Relaxed structures from a DFT study of a Si vacancy near the interface of pseudomorphic Si0.75Ge0.25 on Si(001)

They can include metastable forms and reference structures, such as a clean host or a free molecule. Learned potentials proposed many of the starting structures, and made any amorphous part.

A periodic cell (Ge30Si209, charge -2), relaxed in HSE06:
239
Lattice="12.174 0 0 0 12.174 0 0 0 32.9198" pbc="T T T"
Si 7.915 0.572 0.711
Si 11.566 1.832 0.709
Si 3.04 3.007 0.728
Si 6.681 4.265 0.707
Ge 10.346 5.45 0.731
Si 1.835 6.66 0.725
Si 5.476 7.901 0.728
Ge 9.127 9.111 0.736
Ge 0.636 10.282 0.712
Si 4.274 11.538 0.738
Ge 0.018 0.001 2.11
Si 3.662 1.189 2.103
Ge 7.31 2.42 2.107
Si 10.973 3.607 2.129
Si 2.411 4.824 2.082
Si 6.114 6.082 2.084
Si 9.759 7.281 2.146
Si 1.24 8.447 2.135
Si 4.861 9.707 2.117
Si 8.469 10.948 2.119
Si 1.871 0.578 3.497
Si 5.472 1.761 3.492
Si 9.167 3.002 3.503
Si 0.611 4.241 3.487
Ge 4.255 5.46 3.47
Si 7.925 6.676 3.472
Si 11.594 7.85 3.506
Si 3.048 9.095 3.504
Si 6.673 10.306 3.504
Ge 10.312 11.537 3.525
Si 7.293 8.461 4.846
Si 10.981 9.666 4.849
Si 9.725 1.217 4.921
Ge 1.22 2.402 4.905
Ge 4.873 3.587 4.918
Ge 8.554 4.846 4.902
Si 0.023 6.034 4.9
Si 3.615 7.273 4.888
Si 2.474 10.939 4.856
Si 6.091 12.137 4.873
Ge 9.151 9.038 6.239
Si 4.266 11.576 6.243
Si 7.895 0.607 6.25
Si 11.537 1.792 6.303
Si 3.039 3.001 6.337
Si 6.719 4.216 6.301
Si 10.417 5.41 6.314
Si 1.84 6.614 6.286
Ge 5.478 7.803 6.28
Ge 0.624 10.32 6.251
Si 7.317 2.406 7.647
Si 1.219 8.447 7.615
Ge 4.881 9.732 7.64
Ge 8.549 10.943 7.645
Si 3.668 1.179 7.676
Si 11.015 3.598 7.722
Si 2.45 4.809 7.713
Si 6.053 5.951 7.728
Si 9.738 7.203 7.66
Si 0.004 12.162 7.659
Si 1.821 0.563 9.012
Si 5.502 1.838 9.022
Si 9.138 3.001 9.025
Si 7.908 6.611 9.005
Ge 3.013 9.064 9.05
Si 6.717 10.325 9.027
Si 0.687 4.147 9.132
Ge 11.578 7.858 9.053
Si 10.387 11.551 9.056
Si 4.264 5.258 9.156
Si 9.741 1.195 10.408
Si 8.495 4.82 10.38
Si 0.072 6.005 10.433
Ge 7.313 8.476 10.397
Si 10.971 9.73 10.436
Si 2.408 10.941 10.384
Ge 6.098 12.164 10.391
Ge 3.67 7.177 10.453
Ge 1.427 2.317 10.616
Si 4.786 3.409 10.633
Si 7.927 0.646 11.794
Si 11.569 1.739 11.754
Si 6.682 4.259 11.76
Ge 10.338 5.467 11.759
Si 5.468 7.942 11.82
Si 9.137 9.155 11.791
Si 0.633 10.302 11.781
Ge 4.099 11.919 11.778
Si 1.875 6.478 11.867
Si 3.311 2.214 12.46
Si 9.701 7.324 13.143
Si 1.273 8.439 13.115
Ge 4.815 9.89 13.119
Si 8.515 10.987 13.149
Si 7.316 2.483 13.156
Ge 10.995 3.594 13.175
Si 2.555 4.568 13.203
Si 6.072 6.093 13.162
Si 0.009 12.135 13.159
Si 1.916 0.816 14.257
Ge 5.263 1.955 14.299
Si 9.103 3.088 14.533
Si 0.663 4.264 14.543
Si 4.249 5.507 14.549
Si 7.889 6.728 14.521
Ge 11.558 7.96 14.502
Si 3.011 9.179 14.522
Si 6.683 10.425 14.521
Si 10.345 11.569 14.505
Si 2.424 11.119 15.732
Si 5.997 0.114 15.789
Ge 9.709 1.236 15.904
Ge 1.211 2.409 15.909
Si 4.896 3.71 15.909
Si 8.509 4.911 15.899
Ge 0.011 6.091 15.918
Si 3.653 7.361 15.878
Si 7.289 8.576 15.869
Si 10.943 9.798 15.905
Si 7.812 0.642 17.229
Si 5.475 7.959 17.246
Si 9.113 9.166 17.249
Si 0.635 10.448 17.183
Si 4.226 11.617 17.186
Si 11.543 1.848 17.313
Si 3.072 3.088 17.264
Si 6.697 4.305 17.276
Si 10.317 5.496 17.285
Si 1.863 6.745 17.28
Si 12.164 0.02 18.634
Si 3.651 1.246 18.607
Si 7.292 2.466 18.627
Si 10.937 3.68 18.65
Si 2.442 4.902 18.631
Si 6.085 6.135 18.624
Si 9.724 7.343 18.622
Si 1.224 8.603 18.578
Si 4.847 9.797 18.581
Si 8.476 10.996 18.597
Si 1.825 0.639 19.98
Si 5.468 1.849 19.986
Si 9.114 3.061 20.001
Si 0.606 4.297 19.986
Si 4.263 5.511 19.991
Si 7.905 6.734 19.994
Si 11.57 7.963 19.953
Si 3.039 9.176 19.967
Si 6.668 10.377 19.973
Si 10.318 11.586 19.969
Si 6.08 0.024 21.35
Si 1.212 2.462 21.345
Si 12.17 6.131 21.333
Si 3.643 7.343 21.339
Si 7.286 8.556 21.349
Si 10.938 9.765 21.338
Si 2.431 10.988 21.347
Si 9.731 1.232 21.352
Si 4.864 3.677 21.35
Si 8.508 4.896 21.352
Si 7.908 0.62 22.716
Si 11.562 1.843 22.709
Si 3.037 3.065 22.712
Si 6.689 4.278 22.718
Si 10.345 5.505 22.701
Si 1.82 6.724 22.705
Si 5.466 7.936 22.713
Si 9.119 9.15 22.711
Si 0.597 10.371 22.702
Si 4.256 11.586 22.715
Si 12.168 0.017 24.076
Si 3.646 1.236 24.077
Si 7.3 2.447 24.077
Si 10.952 3.672 24.069
Si 2.426 4.892 24.071
Si 6.077 6.104 24.076
Si 9.729 7.32 24.073
Si 1.206 8.544 24.072
Si 4.862 9.758 24.079
Si 8.517 10.971 24.082
Si 1.822 0.62 25.44
Si 5.475 1.834 25.44
Si 9.129 3.052 25.437
Si 0.604 4.273 25.437
Si 4.253 5.488 25.439
Si 7.908 6.702 25.439
Si 11.558 7.923 25.438
Si 3.035 9.143 25.438
Si 6.691 10.354 25.443
Si 10.346 11.575 25.444
Si 6.081 0.005 26.806
Si 9.737 1.226 26.808
Si 1.213 2.445 26.804
Si 4.864 3.658 26.802
Si 8.515 4.871 26.804
Si 12.167 6.094 26.805
Si 3.645 7.313 26.8
Si 7.302 8.525 26.805
Si 10.953 9.745 26.807
Si 2.431 10.966 26.805
Si 7.909 0.607 28.169
Si 11.566 1.829 28.173
Si 3.043 3.043 28.169
Si 6.69 4.255 28.17
Si 10.342 5.472 28.169
Si 1.824 6.697 28.167
Si 5.476 7.908 28.163
Si 9.128 9.13 28.171
Si 0.609 10.347 28.169
Si 4.258 11.564 28.173
Si 3.65 1.216 29.538
Si 7.296 2.425 29.538
Si 10.953 3.648 29.544
Si 2.434 4.869 29.531
Si 6.076 6.079 29.531
Si 9.732 7.295 29.53
Si 1.22 8.52 29.535
Si 4.872 9.73 29.527
Si 8.52 10.955 29.537
Si 0.004 12.171 29.534
Si 1.829 0.596 30.904
Si 5.474 1.813 30.912
Si 9.123 3.024 30.902
Si 0.617 4.253 30.899
Si 4.256 5.467 30.906
Si 7.902 6.683 30.891
Si 11.564 7.895 30.886
Si 3.057 9.112 30.898
Si 6.692 10.336 30.898
Si 10.353 11.561 30.895
Si 8.493 4.85 32.25
Si 10.956 9.719 32.234
Si 9.741 1.2 32.276
Si 1.22 2.423 32.267
Si 4.856 3.639 32.276
Si 0.021 6.083 32.258
Si 3.654 7.288 32.281
Si 7.277 8.499 32.257
Si 2.478 10.943 32.255
Si 6.086 12.153 32.274

A periodic cell (Ge30Si209, charge -1, net moment 1 μB), relaxed in HSE06:
239
Lattice="12.174 0 0 0 12.174 0 0 0 32.9198" pbc="T T T"
Si 7.918 0.595 0.696
Si 11.567 1.853 0.703
Si 3.039 3.029 0.723
Si 6.679 4.287 0.697
Ge 10.345 5.471 0.721
Si 1.831 6.681 0.72
Si 5.472 7.923 0.715
Ge 9.124 9.132 0.72
Ge 0.636 10.302 0.699
Si 4.274 11.561 0.727
Ge 0.018 0.02 2.097
Si 3.662 1.212 2.093
Ge 7.309 2.443 2.09
Si 10.973 3.632 2.118
Si 2.407 4.849 2.075
Si 6.108 6.109 2.067
Si 9.753 7.307 2.128
Si 1.231 8.474 2.125
Si 4.86 9.734 2.101
Si 8.472 10.974 2.098
Si 7.915 6.715 3.448
Si 1.866 0.609 3.482
Si 5.471 1.794 3.475
Si 9.162 3.032 3.483
Si 0.603 4.281 3.479
Ge 4.25 5.497 3.455
Si 11.577 7.888 3.492
Si 3.042 9.133 3.481
Si 6.673 10.348 3.477
Ge 10.309 11.561 3.506
Si 7.297 8.513 4.814
Si 10.96 9.698 4.847
Si 2.464 10.971 4.839
Si 9.718 1.243 4.891
Ge 1.21 2.436 4.886
Ge 4.875 3.626 4.894
Ge 8.544 4.887 4.864
Si 0.008 6.083 4.886
Si 3.612 7.32 4.864
Si 6.089 12.172 4.853
Si 7.896 0.635 6.227
Ge 5.48 7.881 6.234
Ge 9.126 9.079 6.245
Ge 0.61 10.357 6.231
Si 4.26 11.614 6.214
Si 11.518 1.831 6.272
Si 3.033 3.051 6.302
Si 6.721 4.261 6.272
Si 10.386 5.468 6.283
Si 1.826 6.694 6.258
Si 12.134 0.02 7.624
Si 3.657 1.224 7.631
Si 7.338 2.446 7.606
Si 2.436 4.881 7.646
Si 1.213 8.513 7.625
Ge 4.875 9.788 7.627
Si 10.967 3.646 7.666
Si 6.084 6.045 7.654
Si 9.722 7.244 7.663
Ge 8.514 10.985 7.658
Si 1.79 0.611 8.945
Si 5.516 1.87 8.946
Si 9.134 3.028 9.024
Si 0.632 4.247 9.024
Si 4.263 5.441 9.02
Si 7.894 6.652 9.019
Ge 11.566 7.904 9.047
Ge 3.012 9.168 9.058
Si 6.671 10.386 9.056
Si 10.367 11.573 9.053
Ge 6.062 0.087 10.426
Si 9.731 1.209 10.407
Si 1.281 2.407 10.355
Si 4.877 3.612 10.381
Si 8.475 4.835 10.389
Si 0.046 6.043 10.418
Ge 3.663 7.268 10.445
Ge 7.295 8.526 10.412
Si 10.958 9.761 10.445
Si 2.367 11.051 10.402
Si 3.188 2.645 11.722
Si 7.923 0.672 11.821
Ge 11.628 1.745 11.767
Si 6.661 4.272 11.784
Ge 10.326 5.481 11.761
Si 1.867 6.513 11.831
Si 5.445 8.022 11.841
Si 9.132 9.175 11.806
Si 0.634 10.304 11.793
Ge 4.012 12.13 11.825
Si 2.54 4.585 13.134
Si 1.284 8.441 13.126
Si 7.188 2.441 13.201
Ge 10.95 3.608 13.195
Si 6.058 6.129 13.164
Si 9.699 7.332 13.151
Ge 4.792 10 13.175
Si 8.538 11.003 13.172
Si 0.135 12.116 13.218
Ge 5.172 1.716 14.446
Si 2.063 0.572 14.479
Si 9.043 3.045 14.536
Si 0.681 4.178 14.521
Si 4.273 5.41 14.533
Si 7.896 6.704 14.531
Ge 11.575 7.924 14.511
Si 10.403 11.563 14.516
Si 3.03 9.123 14.559
Si 6.717 10.419 14.566
Si 6.079 0.038 15.934
Ge 9.725 1.212 15.917
Ge 1.283 2.341 15.911
Si 4.906 3.613 15.918
Si 8.511 4.878 15.905
Ge 0.052 6.031 15.906
Si 3.671 7.27 15.874
Si 7.299 8.54 15.885
Si 10.961 9.763 15.921
Si 2.432 10.94 15.925
Si 7.886 0.587 17.316
Si 11.581 1.808 17.308
Si 3.097 3.049 17.305
Si 6.705 4.253 17.282
Si 10.343 5.446 17.275
Si 1.88 6.693 17.295
Si 5.487 7.897 17.254
Si 9.129 9.127 17.262
Si 0.61 10.348 17.291
Si 4.272 11.532 17.282
Si 3.672 1.197 18.644
Si 6.1 6.082 18.636
Si 9.749 7.293 18.622
Si 1.229 8.514 18.643
Si 4.875 9.713 18.64
Si 7.317 2.433 18.655
Si 10.964 3.639 18.653
Si 2.457 4.861 18.659
Si 8.525 10.936 18.654
Si 0.001 12.159 18.665
Si 1.84 0.602 20.007
Si 5.49 1.813 20.012
Si 9.141 3.031 20.017
Si 0.618 4.259 20.007
Si 4.281 5.473 20.012
Si 7.926 6.69 19.998
Si 11.573 7.898 19.996
Si 3.052 9.118 20.009
Si 6.7 10.322 20.009
Si 10.35 11.545 20.018
Si 9.745 1.202 21.375
Si 1.225 2.428 21.366
Si 4.881 3.642 21.37
Si 8.53 4.863 21.366
Si 0.005 6.079 21.369
Si 3.661 7.295 21.372
Si 7.317 8.506 21.373
Si 10.967 9.72 21.37
Si 2.446 10.948 21.368
Si 6.099 12.157 21.367
Si 7.92 0.593 22.733
Si 11.574 1.816 22.729
Si 3.05 3.038 22.728
Si 6.706 4.251 22.73
Si 10.354 5.47 22.731
Si 1.832 6.688 22.73
Si 5.488 7.902 22.732
Si 9.141 9.117 22.734
Si 0.619 10.336 22.728
Si 4.271 11.556 22.729
Si 3.659 1.21 24.088
Si 7.312 2.423 24.09
Si 10.962 3.642 24.091
Si 2.439 4.861 24.091
Si 6.094 6.076 24.093
Si 9.747 7.293 24.095
Si 1.225 8.513 24.093
Si 4.88 9.73 24.09
Si 8.532 10.945 24.095
Si 0.008 12.164 24.09
Si 5.484 1.818 25.45
Si 1.833 0.603 25.45
Si 9.136 3.032 25.453
Si 0.614 4.254 25.453
Si 4.266 5.469 25.451
Si 7.92 6.684 25.455
Si 11.572 7.905 25.455
Si 3.052 9.124 25.451
Si 6.703 10.338 25.453
Si 10.357 11.558 25.455
Si 9.746 1.21 26.819
Si 1.223 2.429 26.814
Si 4.874 3.643 26.811
Si 8.525 4.856 26.815
Si 0.005 6.079 26.816
Si 3.658 7.297 26.809
Si 7.313 8.512 26.814
Si 10.964 9.732 26.816
Si 2.442 10.952 26.811
Si 6.091 12.165 26.812
Si 7.914 0.601 28.175
Si 11.573 1.824 28.178
Si 3.05 3.038 28.175
Si 6.696 4.25 28.176
Si 10.35 5.467 28.175
Si 1.833 6.692 28.173
Si 5.484 7.902 28.169
Si 9.136 9.126 28.176
Si 0.618 10.343 28.173
Si 4.265 11.56 28.176
Si 3.657 1.215 29.54
Si 7.302 2.424 29.54
Si 10.961 3.647 29.545
Si 2.441 4.867 29.533
Si 6.082 6.077 29.534
Si 9.738 7.294 29.531
Si 1.227 8.519 29.534
Si 4.878 9.728 29.527
Si 8.526 10.954 29.538
Si 0.011 12.17 29.535
Si 1.833 0.604 30.902
Si 5.477 1.822 30.91
Si 9.127 3.033 30.899
Si 0.621 4.26 30.899
Si 4.258 5.475 30.905
Si 7.905 6.691 30.889
Si 11.569 7.903 30.882
Si 3.06 9.12 30.895
Si 6.695 10.344 30.894
Si 10.357 11.57 30.892
Si 8.495 4.861 32.244
Si 7.277 8.51 32.248
Si 10.959 9.731 32.225
Si 2.481 10.955 32.248
Si 9.747 1.214 32.268
Si 1.224 2.433 32.264
Si 4.856 3.65 32.273
Si 0.023 6.094 32.253
Si 3.652 7.3 32.276
Si 6.09 12.165 32.267

A periodic cell (Ge60Si419, charge +2), relaxed in HSE06:
479
Lattice="12.174 12.174 0 -12.174 12.174 0 0 0 32.9198" pbc="T T T"
Si -0.612 1.856 0.686
Ge -1.832 5.476 0.709
Si 1.829 6.684 0.704
Si -6.705 7.927 0.707
Si 5.467 7.926 0.704
Ge -3.058 9.138 0.715
Ge 9.119 9.135 0.71
Ge 0.629 10.308 0.689
Si -7.905 11.565 0.711
Si 4.267 11.563 0.716
Si -4.26 12.772 0.685
Si 7.912 12.773 0.683
Si -0.611 14.03 0.691
Si -9.137 15.205 0.706
Si 3.036 15.206 0.71
Si -5.496 16.461 0.687
Si 6.677 16.464 0.685
Ge -1.83 17.65 0.715
Si 1.829 18.859 0.707
Ge 0.629 22.481 0.684
Ge 0.009 0.025 2.08
Si -1.208 3.633 2.099
Si 2.406 4.85 2.054
Si -6.067 6.11 2.055
Si 6.107 6.111 2.05
Si -2.423 7.309 2.119
Si 1.232 8.476 2.107
Si -7.319 9.741 2.087
Si 4.854 9.735 2.088
Si -3.709 10.982 2.093
Si 8.465 10.978 2.082
Ge 0.012 12.199 2.086
Si -8.514 13.389 2.074
Si 3.656 13.389 2.079
Ge -4.863 14.617 2.08
Ge 7.305 14.619 2.077
Si -1.205 15.808 2.107
Si 2.403 17.025 2.059
Si -2.423 19.487 2.122
Si 1.228 20.655 2.107
Si 0.601 4.276 3.45
Ge 4.247 5.497 3.433
Si -4.259 6.712 3.439
Ge 4.247 17.672 3.436
Si -4.264 18.884 3.436
Si -3.013 3.03 3.47
Si -0.592 7.895 3.474
Si -9.136 9.136 3.465
Si 3.036 9.131 3.471
Si -5.514 10.357 3.47
Si 6.666 10.353 3.46
Ge -1.87 11.57 3.498
Ge 10.301 11.569 3.49
Si -10.311 12.785 3.458
Si 1.863 12.784 3.469
Si -6.706 13.968 3.457
Si 5.466 13.972 3.459
Si -3.01 15.201 3.478
Si 0.603 16.451 3.462
Si -0.59 20.071 3.481
Si 3.612 7.31 4.847
Si -4.88 8.518 4.79
Si 7.292 8.516 4.785
Si -1.197 9.706 4.828
Si -9.709 10.982 4.822
Si 2.469 10.973 4.824
Si 6.084 12.178 4.835
Si 3.606 19.497 4.841
Si -1.209 21.891 4.83
Ge 1.207 2.435 4.858
Ge -3.641 4.872 4.857
Si 0.007 6.072 4.854
Si -6.096 12.187 4.852
Si -2.455 13.418 4.898
Si 9.707 13.417 4.884
Ge 1.208 14.609 4.873
Ge -7.298 15.8 4.87
Ge 4.865 15.802 4.876
Ge -3.641 17.052 4.853
Si 0.002 18.254 4.859
Si 1.809 6.679 6.232
Ge -6.698 7.884 6.203
Ge 5.479 7.885 6.208
Ge -3.037 9.079 6.201
Ge 0.621 10.368 6.223
Si -7.932 11.618 6.217
Si 4.26 11.621 6.201
Si -4.289 12.813 6.227
Si 7.881 12.817 6.22
Si 1.821 18.859 6.227
Ge -3.042 21.247 6.203
Ge 0.63 22.542 6.224
Si -0.646 1.824 6.25
Si 3.028 3.047 6.27
Si -1.781 5.472 6.255
Si -0.642 13.997 6.277
Si 3.028 15.227 6.289
Si -5.467 16.424 6.265
Si 6.704 16.431 6.265
Si -1.791 17.634 6.254
Si -1.227 3.62 7.645
Si 2.447 4.853 7.636
Si -2.457 7.239 7.624
Si 1.216 8.494 7.588
Ge -7.289 9.794 7.603
Ge 4.883 9.791 7.599
Ge -3.63 10.973 7.617
Ge 8.529 10.973 7.604
Si 0.003 12.2 7.649
Si -8.538 13.431 7.65
Si 3.656 13.403 7.622
Si -4.872 14.612 7.621
Si 7.295 14.615 7.615
Si -1.22 15.821 7.644
Si 2.422 17.056 7.628
Si -6.092 18.224 7.623
Si 6.074 18.23 7.628
Si -2.456 19.415 7.62
Si 1.198 20.677 7.59
Si -0.032 0.047 7.652
Si 0.589 4.309 8.965
Si 4.263 5.454 8.995
Si -4.277 6.648 8.978
Ge -0.615 7.898 8.99
Ge 3.01 9.151 9.004
Si -5.458 10.353 9.005
Si 6.712 10.358 9.005
Si -1.789 11.56 9.026
Si 10.365 11.56 9.023
Si -10.367 12.779 8.987
Si 1.837 12.808 8.993
Si -6.696 14.02 8.986
Si 5.475 14.04 8.982
Si -3.052 15.193 9
Si 9.112 15.21 8.997
Si 0.609 16.438 9.005
Si 4.252 17.632 8.989
Si -4.274 18.817 8.978
Ge -0.627 20.083 9.008
Ge 3 21.339 8.99
Si 9.795 13.406 10.338
Si -3.695 4.846 10.356
Si 0.032 6.05 10.426
Ge 3.661 7.276 10.413
Ge -4.858 8.502 10.383
Ge 7.316 8.502 10.378
Si -1.207 9.748 10.425
Si -9.811 11.012 10.414
Si 2.393 10.996 10.377
Ge -6.052 12.197 10.382
Ge 6.154 12.22 10.373
Si -2.437 13.375 10.371
Si 1.255 14.628 10.361
Si -7.366 15.799 10.362
Si 4.861 15.831 10.385
Si -3.718 17.001 10.352
Si 0.011 18.241 10.388
Ge 3.647 19.457 10.421
Si -1.225 21.93 10.415
Ge -0.466 1.824 11.692
Ge -1.871 5.516 11.745
Ge -0.581 13.968 11.748
Ge -1.878 17.673 11.739
Si 3.016 3.046 11.794
Si 1.817 6.686 11.803
Si -6.676 7.871 11.8
Si 5.502 7.876 11.8
Si -3.033 9.161 11.784
Si 9.136 9.158 11.783
Si 0.622 10.347 11.774
Ge -7.939 11.569 11.772
Ge 4.247 11.589 11.766
Si -4.216 12.797 11.791
Si 8.003 12.821 11.798
Si 3.044 15.231 11.761
Si -5.525 16.417 11.764
Si 6.683 16.435 11.755
Si 1.796 18.84 11.798
Si 0.6 22.496 11.78
Si 1.241 8.534 13.135
Si -12.12 12.141 13.145
Si -8.593 13.393 13.146
Si 3.618 13.42 13.149
Si -4.857 14.623 13.122
Si 7.332 14.635 13.122
Si -2.484 19.508 13.143
Si 1.238 20.684 13.137
Ge -1.173 3.668 13.152
Si 2.415 4.866 13.152
Si -2.478 7.348 13.155
Ge -7.293 9.701 13.198
Ge 4.888 9.717 13.187
Si -3.64 10.97 13.16
Si 8.542 10.975 13.15
Si 0.015 12.135 13.167
Ge -1.223 15.829 13.178
Si 2.447 17.036 13.154
Si -6.087 18.234 13.158
Si 6.094 18.235 13.165
Si 4.267 5.468 14.527
Si -4.27 6.704 14.532
Ge -0.617 7.952 14.519
Si -1.817 11.557 14.522
Si 10.359 11.58 14.503
Si -10.344 12.737 14.548
Si 1.834 12.747 14.52
Ge -6.699 14.017 14.524
Ge 5.484 14.005 14.529
Si -3.087 15.248 14.542
Si 9.108 15.233 14.524
Si 0.646 16.43 14.526
Si 4.262 17.651 14.53
Si -4.273 18.874 14.531
Ge -0.625 20.114 14.516
Si 0.647 4.263 14.553
Si 3.025 9.11 14.557
Si -5.437 10.356 14.556
Si 6.74 10.363 14.554
Si 3.017 21.272 14.562
Ge 1.232 2.415 15.934
Si -3.642 4.889 15.896
Ge 0.016 6.086 15.947
Si 3.652 7.293 15.904
Si -4.859 8.523 15.912
Si 7.316 8.525 15.902
Si -1.228 9.777 15.933
Si -9.739 10.927 15.919
Si 2.434 10.944 15.906
Si -6.1 12.147 15.921
Si 6.09 12.154 15.925
Ge -2.459 13.395 15.912
Ge 9.727 13.398 15.914
Ge 1.233 14.59 15.921
Si -7.31 15.854 15.927
Si 4.878 15.857 15.923
Si -3.666 17.062 15.909
Ge 0.018 18.243 15.935
Si 3.66 19.463 15.914
Si -1.216 21.957 15.912
Si -0.616 1.829 17.328
Si -1.85 5.468 17.304
Si 1.869 6.704 17.317
Si -6.689 7.917 17.27
Si 5.485 7.916 17.261
Si -3.044 9.132 17.284
Si 9.134 9.14 17.27
Si 0.61 10.36 17.281
Si -7.921 11.551 17.282
Si 4.255 11.556 17.273
Si -4.301 12.774 17.302
Si 7.881 12.77 17.308
Si -0.617 14.003 17.317
Si -9.097 15.226 17.314
Si 3.081 15.227 17.302
Si -5.477 16.449 17.282
Si 6.709 16.444 17.27
Si -1.851 17.639 17.298
Si 1.865 18.874 17.313
Si 0.606 22.529 17.285
Si -6.077 6.094 18.638
Si 6.086 6.098 18.641
Si 1.224 8.536 18.648
Si -7.304 9.732 18.645
Si 4.867 9.734 18.636
Si 3.664 13.386 18.645
Si -4.88 14.615 18.646
Si 7.301 14.618 18.645
Si -2.432 19.485 18.638
Si 1.222 20.702 18.648
Si -1.226 3.656 18.669
Si 2.446 4.871 18.669
Si -2.436 7.309 18.65
Si -3.665 10.95 18.652
Si 8.518 10.948 18.651
Si -0.001 12.174 18.657
Si -8.511 13.383 18.651
Si -1.227 15.827 18.663
Si 2.448 17.041 18.663
Si 0 24.344 18.662
Si 0.609 4.266 20.016
Si 4.272 5.484 20.018
Si -4.261 6.702 20.011
Si -0.604 7.914 20.005
Si -9.129 9.135 20.011
Si 3.047 9.137 20.011
Si -5.485 10.342 20.014
Si 6.69 10.341 20.006
Si -1.832 11.562 20.008
Si 10.344 11.559 20.013
Si -10.343 12.785 20.011
Si 1.831 12.787 20.007
Si -6.694 14 20.016
Si 5.481 14 20.011
Si -3.052 15.214 20.014
Si 9.122 15.215 20.018
Si 0.609 16.438 20.012
Si 4.275 17.654 20.012
Si -4.26 18.879 20.002
Si -0.606 20.086 20.004
Si 1.218 2.437 21.37
Si -3.656 4.873 21.371
Si 0.002 6.092 21.372
Si 3.653 7.31 21.372
Si -4.873 8.521 21.376
Si 7.302 8.521 21.371
Si -1.22 9.737 21.368
Si -9.736 10.96 21.372
Si 2.439 10.963 21.37
Si -6.085 12.172 21.373
Si 6.09 12.172 21.367
Si -2.439 13.388 21.371
Si 9.736 13.387 21.372
Si 1.218 14.61 21.368
Si -7.302 15.828 21.374
Si 4.873 15.827 21.372
Si -3.655 17.048 21.365
Si 0.001 18.263 21.369
Si 3.655 19.48 21.369
Si -1.218 21.909 21.369
Si -0.61 1.826 22.729
Si 3.043 3.048 22.73
Si -1.827 5.48 22.729
Si 1.827 6.7 22.731
Si -6.698 7.914 22.734
Si 5.478 7.915 22.733
Si -3.044 9.129 22.732
Si 9.13 9.129 22.73
Si 0.608 10.35 22.726
Si -7.912 11.568 22.733
Si 4.263 11.569 22.73
Si -4.26 12.778 22.734
Si 7.913 12.777 22.732
Si -0.61 14 22.727
Si 3.043 15.221 22.729
Si -5.476 16.436 22.732
Si 6.697 16.435 22.734
Si -1.827 17.653 22.726
Si 1.828 18.872 22.729
Si 0.608 22.523 22.728
Si -0.001 0.001 24.089
Si -1.218 3.653 24.088
Si 2.433 4.873 24.09
Si -6.089 6.087 24.092
Si 6.086 6.087 24.091
Si -2.435 7.303 24.091
Si 1.216 8.526 24.089
Si -7.305 9.741 24.091
Si 4.87 9.742 24.089
Si -3.651 10.955 24.094
Si 8.522 10.954 24.093
Si -0.001 12.175 24.088
Si -8.523 13.395 24.09
Si 3.652 13.395 24.088
Si -4.868 14.608 24.089
Si 7.305 14.606 24.09
Si -1.219 15.826 24.087
Si 2.433 17.046 24.089
Si -2.436 19.476 24.089
Si 1.217 20.698 24.089
Si -3.044 3.042 25.449
Si 0.607 4.264 25.449
Si 4.26 5.479 25.449
Si -0.61 7.914 25.45
Si -9.132 9.134 25.448
Si 3.043 9.135 25.447
Si -10.35 12.786 25.448
Si 1.825 12.786 25.448
Si -6.696 14.001 25.448
Si 5.478 14 25.448
Si -3.043 15.215 25.45
Si 0.607 16.437 25.448
Si 4.259 17.653 25.449
Si -4.26 18.867 25.45
Si -0.61 20.087 25.448
Si -4.261 6.694 25.451
Si -5.479 10.347 25.452
Si 6.695 10.347 25.451
Si -1.825 11.566 25.452
Si 10.348 11.566 25.452
Si 1.217 2.438 26.809
Si -3.656 4.866 26.81
Si -0.002 6.088 26.811
Si 3.65 7.307 26.805
Si -4.868 8.52 26.809
Si 7.306 8.52 26.808
Si -1.217 9.74 26.811
Si -9.74 10.96 26.807
Si 2.435 10.961 26.807
Si -6.089 12.174 26.809
Si 6.084 12.174 26.808
Si -2.434 13.392 26.814
Si 9.739 13.392 26.813
Si 1.217 14.612 26.809
Si -7.305 15.826 26.807
Si 4.868 15.826 26.807
Si -3.655 17.039 26.809
Si -0.003 18.262 26.81
Si 3.65 19.48 26.805
Si -1.218 21.913 26.81
Si -0.608 1.83 28.172
Si 3.045 3.046 28.168
Si -1.83 5.475 28.169
Si 1.826 6.699 28.167
Si -6.697 7.91 28.163
Si 5.478 7.91 28.162
Si -3.044 9.133 28.17
Si 9.129 9.132 28.169
Si 0.611 10.35 28.167
Si -7.916 11.567 28.17
Si 4.258 11.568 28.17
Si -4.265 12.783 28.169
Si 7.908 12.783 28.169
Si -0.607 14.004 28.173
Si 3.044 15.22 28.169
Si -5.482 16.431 28.17
Si 6.691 16.432 28.17
Si -1.83 17.648 28.169
Si 1.826 18.873 28.167
Si 0.61 22.523 28.167
Si 0.004 0.002 29.526
Si -1.219 3.654 29.536
Si 2.436 4.874 29.525
Si 6.078 6.083 29.525
Si -2.442 7.301 29.524
Si 1.22 8.526 29.528
Si -7.302 9.735 29.52
Si 4.872 9.736 29.52
Si -3.654 10.96 29.531
Si 8.519 10.96 29.53
Si 0.005 12.176 29.527
Si -8.522 13.396 29.531
Si 3.651 13.396 29.532
Si -4.876 14.606 29.532
Si 7.296 14.605 29.532
Si -1.219 15.828 29.537
Si 2.435 17.048 29.526
Si 6.077 18.258 29.526
Si -2.442 19.474 29.523
Si 1.221 20.699 29.527
Si 0.615 4.265 30.888
Si 4.255 5.48 30.895
Si -4.274 6.697 30.88
Si -0.612 7.909 30.875
Si -9.12 9.125 30.887
Si 3.054 9.126 30.886
Si -5.484 10.35 30.886
Si 6.689 10.35 30.886
Si -1.823 11.574 30.884
Si 10.35 11.574 30.882
Si -10.347 12.784 30.891
Si 1.828 12.784 30.893
Si -6.701 14.001 30.9
Si 5.472 14.001 30.901
Si -3.05 15.214 30.892
Si 9.122 15.214 30.89
Si 0.615 16.439 30.89
Si 4.254 17.655 30.897
Si -4.273 18.87 30.881
Si -0.612 20.081 30.874
Si 1.219 2.438 32.25
Si -3.682 4.867 32.233
Si 0.019 6.099 32.241
Si -4.902 8.516 32.24
Si 7.272 8.514 32.238
Si -1.223 9.736 32.219
Si -9.699 10.96 32.236
Si 2.475 10.96 32.237
Si -3.68 17.042 32.237
Si 0.019 18.273 32.243
Si -1.223 21.909 32.214
Si 3.65 7.304 32.263
Si -6.088 12.171 32.255
Si 6.083 12.17 32.257
Si -2.432 13.392 32.258
Si 9.74 13.392 32.255
Si 1.219 14.612 32.253
Si -7.318 15.828 32.26
Si 4.853 15.829 32.261
Si 3.649 19.479 32.266
